Relaxed structures: PbO on PbFI

In the stack, the two sheets are strained by up to about 3% to share a cell.

The stack (F16I16O18Pb34), relaxed in r2SCAN+rVV10:
84
Lattice="11.8129 0 0 0 11.8129 0 0 0 26.4167" pbc="T T F"
I 1.476 1.477 7.002
I 7.384 1.477 7.002
I 4.43 4.43 7.002
I 10.337 4.43 7.002
I 1.476 7.382 7.002
I 7.384 7.382 7.002
I 4.43 10.336 7.001
I 10.337 10.336 7.002
Pb 4.43 1.475 8.613
Pb 10.336 1.476 8.609
Pb 1.478 4.429 8.608
Pb 7.382 4.429 8.609
Pb 4.43 7.385 8.611
Pb 10.336 7.384 8.608
Pb 1.479 10.337 8.611
Pb 7.381 10.337 8.612
F 2.949 0.002 10.054
F 5.909 0.002 10.053
F 8.862 -0.001 10.061
F 11.812 0 10.063
F 2.952 2.955 10.062
F 5.906 2.956 10.06
F 8.863 2.956 10.064
F 11.811 2.955 10.066
F -0.001 5.906 10.067
F 2.952 5.906 10.065
F 5.907 5.906 10.063
F 8.861 5.905 10.066
F -0.001 8.859 10.065
F 2.949 8.856 10.058
F 5.909 8.856 10.056
F 8.861 8.859 10.064
Pb 1.477 1.475 11.512
Pb 7.382 1.476 11.513
Pb 4.43 4.43 11.512
Pb 10.336 4.429 11.512
Pb 1.478 7.384 11.512
Pb 7.382 7.384 11.512
Pb 4.43 10.337 11.515
Pb 10.336 10.337 11.512
I 4.434 1.461 13.086
I 10.332 1.469 13.134
I 1.485 4.424 13.145
I 7.374 4.423 13.135
I 4.433 7.398 13.113
I 10.333 7.391 13.15
I 1.493 10.342 13.109
I 7.367 10.344 13.093
Pb 0.316 2.139 16.988
Pb 4.245 2.148 17.008
Pb 8.182 2.137 16.986
Pb 0.31 6.079 16.99
Pb 4.246 6.064 16.996
Pb 8.187 6.083 16.989
Pb 0.298 10.011 16.997
Pb 4.249 10.017 16.983
Pb 8.196 10.01 17.005
O 0.309 0.17 18.203
O 4.247 0.168 18.204
O 8.186 0.172 18.208
O 2.273 2.14 18.217
O 6.222 2.141 18.211
O 10.154 2.14 18.19
O 0.311 4.108 18.199
O 4.248 4.108 18.229
O 8.185 4.108 18.193
O 2.277 6.075 18.207
O 6.218 6.075 18.203
O 10.154 6.077 18.202
O 0.312 8.044 18.211
O 4.248 8.047 18.19
O 8.184 8.043 18.218
O 2.279 10.014 18.194
O 6.215 10.014 18.201
O 10.156 10.011 18.229
Pb 2.277 0.167 19.416
Pb 6.216 0.169 19.417
Pb 10.155 0.176 19.419
Pb 2.273 4.11 19.425
Pb 6.223 4.11 19.421
Pb 10.153 4.106 19.409
Pb 2.281 8.047 19.413
Pb 6.212 8.045 19.415
Pb 10.156 8.039 19.426
